Relaxed surfaces of Rh3O6K (P-6m2)

Miller indices refer to the conventional cell with roughly a = 9.2 Å, c = 12.5 Å. A slab's termination, or an adsorbate's site, needn't be the most stable one. Unless it was free, the lattice is the bulk crystal's, which may come from another functional.

A (0001) slab (6 K, 36 O and 18 Rh atoms), relaxed in RPBE with the first 32 atoms held:
60
Lattice="9.3366 0 0 -4.6683 8.0857 0 0 0 28.7631" pbc="T T F"
K 4.668 2.695 6.816
O 0 1.812 8.926
O 3.125 1.804 8.889
O 6.211 1.804 8.889
O 4.668 4.477 8.889
O -3.099 7.179 8.926
O 3.099 7.179 8.926
O -1.549 4.496 8.968
O 1.549 4.496 8.968
O 0 7.179 8.968
Rh 0 0 9.823
Rh -1.552 2.691 9.868
Rh 1.552 2.691 9.868
Rh 4.668 2.695 9.921
Rh -3.114 5.397 9.868
Rh 0 5.39 9.892
Rh 3.114 5.397 9.868
Rh -1.562 8.084 9.868
Rh 1.562 8.084 9.868
O 1.551 0.895 10.843
O 4.668 0.898 10.84
O 7.786 0.895 10.843
O 3.112 3.594 10.84
O 6.224 3.594 10.84
O 4.668 6.295 10.843
O 0 3.582 10.906
O -1.566 6.295 10.906
O 1.566 6.295 10.906
K 0 0 13.132
K -1.983 4.246 13.132
K 1.983 4.246 13.132
K 0 7.68 13.132
O 0 3.578 15.33
O -1.569 6.296 15.33
O 1.569 6.296 15.33
O 1.549 0.894 15.418
O 4.668 0.91 15.43
O 7.787 0.894 15.418
O 3.122 3.588 15.43
O 6.215 3.588 15.43
O 4.668 6.297 15.418
Rh 0 5.39 16.291
Rh 0 0 16.433
Rh -1.548 2.691 16.387
Rh 1.548 2.691 16.387
Rh 4.668 2.695 16.412
Rh -3.112 5.399 16.387
Rh 3.112 5.399 16.387
Rh -1.563 8.081 16.387
Rh 1.563 8.081 16.387
O 0 1.809 17.334
O 3.099 1.789 17.322
O 6.237 1.789 17.322
O -1.529 4.508 17.331
O 1.529 4.508 17.331
O 4.668 4.507 17.322
O -3.101 7.181 17.334
O 0 7.156 17.331
O 3.101 7.181 17.334
K 0 5.39 19.411

A (0001) slab with O added as an adsorbate (6 K, 37 O and 18 Rh atoms), relaxed in RPBE with the first 32 atoms held:
61
Lattice="9.3366 0 0 -4.6683 8.0857 0 0 0 28.7631" pbc="T T F"
K 0 5.39 6.835
O 0 1.807 8.924
O 3.105 1.793 8.943
O 6.232 1.793 8.943
O -1.533 4.505 8.915
O 1.533 4.505 8.915
O 4.668 4.5 8.943
O -3.103 7.182 8.924
O 0 7.16 8.915
O 3.103 7.182 8.924
Rh 0 0 9.827
Rh -1.55 2.692 9.868
Rh 1.55 2.692 9.868
Rh 4.668 2.695 9.861
Rh -3.112 5.397 9.868
Rh 0 5.39 9.948
Rh 3.112 5.397 9.868
Rh -1.562 8.082 9.868
Rh 1.562 8.082 9.868
O 1.551 0.895 10.843
O 4.668 0.898 10.84
O 7.786 0.895 10.843
O 3.112 3.594 10.84
O 6.224 3.594 10.84
O 4.668 6.295 10.843
O 0 3.582 10.906
O -1.566 6.295 10.906
O 1.566 6.295 10.906
K 0 0 13.132
K -1.983 4.246 13.132
K 1.983 4.246 13.132
K 0 7.68 13.132
O 4.668 6.2 15.236
O -1.553 6.243 15.319
O 1.553 6.243 15.319
O 4.668 0.831 15.437
O 0 3.547 15.369
O 3.123 3.459 15.363
O 6.214 3.459 15.363
O 1.463 0.822 15.604
O 7.874 0.822 15.604
Rh 3.129 5.313 16.304
Rh 6.208 5.313 16.304
Rh 4.668 2.615 16.367
Rh 1.546 2.673 16.416
Rh 7.79 2.673 16.416
Rh 0 5.36 16.355
Rh -1.57 8.005 16.404
Rh 1.57 8.005 16.404
Rh 4.668 7.857 16.541
O -1.589 4.484 17.242
O 1.589 4.484 17.242
O 4.668 4.418 17.26
O 3.121 1.745 17.386
O 6.215 1.745 17.386
O -3.061 6.98 17.363
O 3.061 6.98 17.363
O 0 7.126 17.354
O 0 2.272 17.709
O 0 0.931 18.117
K 4.668 0.834 19.39

A (0001) slab with O added as an adsorbate (6 K, 37 O and 18 Rh atoms), relaxed in RPBE with the first 32 atoms held:
61
Lattice="9.3366 0 0 -4.6683 8.0857 0 0 0 28.7631" pbc="T T F"
K 0 5.39 6.835
O 0 1.807 8.924
O 3.105 1.793 8.943
O 6.232 1.793 8.943
O -1.533 4.505 8.915
O 1.533 4.505 8.915
O 4.668 4.5 8.943
O -3.103 7.182 8.924
O 0 7.16 8.915
O 3.103 7.182 8.924
Rh 0 0 9.827
Rh -1.55 2.692 9.868
Rh 1.55 2.692 9.868
Rh 4.668 2.695 9.861
Rh -3.112 5.397 9.868
Rh 0 5.39 9.948
Rh 3.112 5.397 9.868
Rh -1.562 8.082 9.868
Rh 1.562 8.082 9.868
O 1.551 0.895 10.843
O 4.668 0.898 10.84
O 7.786 0.895 10.843
O 3.112 3.594 10.84
O 6.224 3.594 10.84
O 4.668 6.295 10.843
O 0 3.582 10.906
O -1.566 6.295 10.906
O 1.566 6.295 10.906
K 0 0 13.132
K -1.983 4.246 13.132
K 1.983 4.246 13.132
K 0 7.68 13.132
O 7.856 1.051 15.237
O 1.64 6.39 15.288
O 1.62 1.098 15.386
O 4.736 1.093 15.369
O 3.189 3.754 15.415
O 4.738 6.42 15.352
O -1.481 6.477 15.369
O 0.004 3.761 15.569
O 6.388 3.773 15.618
Rh 6.313 0.148 16.291
Rh 0.056 0.174 16.349
Rh 3.18 0.21 16.373
Rh 1.63 2.859 16.441
Rh 4.747 2.862 16.379
Rh 3.19 5.547 16.374
Rh -3.032 5.63 16.415
Rh 0.076 5.617 16.41
Rh -1.469 2.71 16.504
O 0.118 7.419 17.248
O 1.641 4.696 17.321
O 3.169 7.344 17.25
O -3.078 7.422 17.288
O 6.254 1.829 17.366
O 0.119 1.856 17.39
O 3.21 1.981 17.352
O 4.736 4.686 17.391
O -1.477 5.224 17.689
O -1.492 3.868 18.105
K 5.517 3.261 19.507

A (0001) slab (6 K, 36 O and 18 Rh atoms), relaxed in RPBE with the first 32 atoms held:
60
Lattice="9.3366 0 0 -4.6683 8.0857 0 0 0 28.7631" pbc="T T F"
K 0 5.39 6.835
O 0 1.807 8.924
O 3.105 1.793 8.943
O 6.232 1.793 8.943
O -1.533 4.505 8.915
O 1.533 4.505 8.915
O 4.668 4.5 8.943
O -3.103 7.182 8.924
O 0 7.16 8.915
O 3.103 7.182 8.924
Rh 0 0 9.827
Rh -1.55 2.692 9.868
Rh 1.55 2.692 9.868
Rh 4.668 2.695 9.861
Rh -3.112 5.397 9.868
Rh 0 5.39 9.948
Rh 3.112 5.397 9.868
Rh -1.562 8.082 9.868
Rh 1.562 8.082 9.868
O 1.551 0.895 10.843
O 4.668 0.898 10.84
O 7.786 0.895 10.843
O 3.112 3.594 10.84
O 6.224 3.594 10.84
O 4.668 6.295 10.843
O 0 3.582 10.906
O -1.566 6.295 10.906
O 1.566 6.295 10.906
K 0 0 13.132
K -1.983 4.246 13.132
K 1.983 4.246 13.132
K 0 7.68 13.132
O 1.542 0.929 15.408
O 4.668 0.941 15.426
O 7.794 0.929 15.408
O 0 3.626 15.376
O 3.117 3.623 15.429
O 6.219 3.623 15.429
O -1.555 6.315 15.355
O 1.555 6.315 15.355
O 4.668 6.331 15.414
Rh 0 0.034 16.431
Rh 3.102 0.027 16.366
Rh 6.235 0.027 16.366
Rh -1.552 2.722 16.399
Rh 1.552 2.722 16.399
Rh 4.668 2.732 16.382
Rh -3.112 5.429 16.398
Rh 0 5.423 16.379
Rh 3.112 5.429 16.398
O 0 1.842 17.331
O -1.549 4.526 17.298
O 1.549 4.526 17.298
O 4.668 4.525 17.329
O -3.097 7.218 17.335
O 0 7.221 17.341
O 3.097 7.218 17.335
O 3.112 1.819 17.367
O 6.224 1.819 17.367
K 4.668 0.905 19.356

A (0001) slab with O2H added as an adsorbate (1 H, 6 K, 38 O and 18 Rh atoms), relaxed in RPBE with the first 32 atoms held:
63
Lattice="9.3366 0 0 -4.6683 8.0857 0 0 0 28.7631" pbc="T T F"
K 4.668 2.695 6.816
O 0 1.812 8.926
O 3.125 1.804 8.889
O 6.211 1.804 8.889
O 4.668 4.477 8.889
O -3.099 7.179 8.926
O 3.099 7.179 8.926
O -1.549 4.496 8.968
O 1.549 4.496 8.968
O 0 7.179 8.968
Rh 0 0 9.823
Rh -1.552 2.691 9.868
Rh 1.552 2.691 9.868
Rh 4.668 2.695 9.921
Rh -3.114 5.397 9.868
Rh 0 5.39 9.892
Rh 3.114 5.397 9.868
Rh -1.562 8.084 9.868
Rh 1.562 8.084 9.868
O 1.551 0.895 10.843
O 4.668 0.898 10.84
O 7.786 0.895 10.843
O 3.112 3.594 10.84
O 6.224 3.594 10.84
O 4.668 6.295 10.843
O 0 3.582 10.906
O -1.566 6.295 10.906
O 1.566 6.295 10.906
K 0 0 13.132
K -1.983 4.246 13.132
K 1.983 4.246 13.132
K 0 7.68 13.132
O 0.031 3.607 15.343
O -1.532 6.314 15.343
O 1.565 0.907 15.39
O 4.724 0.923 15.405
O 3.158 3.635 15.405
O 6.254 3.614 15.439
O 1.607 6.322 15.388
O 7.82 0.911 15.457
O 4.696 6.322 15.456
Rh 0.029 5.411 16.327
Rh 0.063 0.04 16.434
Rh 3.141 0.021 16.383
Rh 6.237 0.038 16.401
Rh -1.514 2.719 16.404
Rh 1.586 2.715 16.383
Rh 4.702 2.718 16.405
Rh -3.074 5.42 16.404
Rh 3.148 5.388 16.402
O 0.055 1.84 17.335
O 3.136 1.814 17.296
O 6.252 1.824 17.328
O -1.501 4.527 17.344
O 1.566 4.508 17.334
O 4.702 4.508 17.328
O -3.05 7.218 17.335
O 0.015 7.193 17.333
O 3.144 7.209 17.466
H 3.14 7.206 18.468
K -0.043 5.372 19.58
O 3.143 7.198 20.201
O 2.139 6.64 20.772

A (0001) slab with O2H added as an adsorbate (1 H, 6 K, 38 O and 18 Rh atoms), relaxed in RPBE with the first 32 atoms held:
63
Lattice="9.3366 0 0 -4.6683 8.0857 0 0 0 28.7631" pbc="T T F"
K 4.668 2.695 6.816
O 0 1.812 8.926
O 3.125 1.804 8.889
O 6.211 1.804 8.889
O 4.668 4.477 8.889
O -3.099 7.179 8.926
O 3.099 7.179 8.926
O -1.549 4.496 8.968
O 1.549 4.496 8.968
O 0 7.179 8.968
Rh 0 0 9.823
Rh -1.552 2.691 9.868
Rh 1.552 2.691 9.868
Rh 4.668 2.695 9.921
Rh -3.114 5.397 9.868
Rh 0 5.39 9.892
Rh 3.114 5.397 9.868
Rh -1.562 8.084 9.868
Rh 1.562 8.084 9.868
O 1.551 0.895 10.843
O 4.668 0.898 10.84
O 7.786 0.895 10.843
O 3.112 3.594 10.84
O 6.224 3.594 10.84
O 4.668 6.295 10.843
O 0 3.582 10.906
O -1.566 6.295 10.906
O 1.566 6.295 10.906
K 0 0 13.132
K -1.983 4.246 13.132
K 1.983 4.246 13.132
K 0 7.68 13.132
O 0.004 3.584 15.342
O -1.546 6.283 15.35
O 1.572 6.293 15.345
O 1.558 0.884 15.401
O 4.68 0.906 15.431
O 7.799 0.887 15.414
O 3.143 3.584 15.415
O 6.225 3.582 15.435
O 4.679 6.295 15.421
Rh 0.016 5.386 16.346
Rh -1.539 2.686 16.373
Rh 1.566 2.687 16.365
Rh 4.678 2.691 16.405
Rh -3.1 5.394 16.396
Rh 3.12 5.389 16.391
Rh -4.654 8.083 16.43
Rh -1.555 8.075 16.393
Rh 1.574 8.077 16.391
O 3.108 1.793 17.31
O -1.523 4.488 17.319
O 1.553 4.483 17.331
O 4.675 4.497 17.307
O -3.094 7.176 17.328
O 0.013 7.166 17.283
O 3.114 7.172 17.311
O 0.019 1.817 17.353
O 6.247 1.789 17.385
H 6.195 1.746 19.037
K -0.024 3.595 19.562
O 6.1 1.68 20.055
O 7.163 2.328 20.579

A (0001) slab (6 K, 36 O and 18 Rh atoms), relaxed in RPBE with the first 32 atoms held:
60
Lattice="9.3366 0 0 -4.6683 8.0857 0 0 0 28.7631" pbc="T T F"
K 4.668 2.695 6.816
O 0 1.812 8.926
O 3.125 1.804 8.889
O 6.211 1.804 8.889
O 4.668 4.477 8.889
O -3.099 7.179 8.926
O 3.099 7.179 8.926
O -1.549 4.496 8.968
O 1.549 4.496 8.968
O 0 7.179 8.968
Rh 0 0 9.823
Rh -1.552 2.691 9.868
Rh 1.552 2.691 9.868
Rh 4.668 2.695 9.921
Rh -3.114 5.397 9.868
Rh 0 5.39 9.892
Rh 3.114 5.397 9.868
Rh -1.562 8.084 9.868
Rh 1.562 8.084 9.868
O 1.551 0.895 10.843
O 4.668 0.898 10.84
O 7.786 0.895 10.843
O 3.112 3.594 10.84
O 6.224 3.594 10.84
O 4.668 6.295 10.843
O 0 3.582 10.906
O -1.566 6.295 10.906
O 1.566 6.295 10.906
K 0 0 13.132
K -1.983 4.246 13.132
K 1.983 4.246 13.132
K 0 7.68 13.132
O 1.511 0.847 15.412
O 7.751 0.844 15.413
O 4.631 0.867 15.435
O 3.088 3.55 15.432
O -0.036 3.552 15.357
O 6.174 3.551 15.428
O -1.594 6.249 15.359
O 1.523 6.25 15.36
O 4.63 6.26 15.434
Rh 1.518 2.648 16.373
Rh 7.744 2.646 16.369
Rh 4.632 2.654 16.411
Rh -0.035 5.352 16.353
Rh 3.075 5.354 16.403
Rh 6.187 5.356 16.4
Rh -1.602 8.039 16.402
Rh 1.526 8.041 16.403
Rh 4.632 8.046 16.436
O 3.061 1.755 17.328
O 6.201 1.756 17.332
O -1.581 4.448 17.344
O 4.633 4.461 17.325
O -3.145 7.138 17.34
O -0.038 7.131 17.304
O 3.07 7.139 17.334
O -0.038 1.775 17.378
O 1.508 4.449 17.351
K -0.042 3.58 19.363
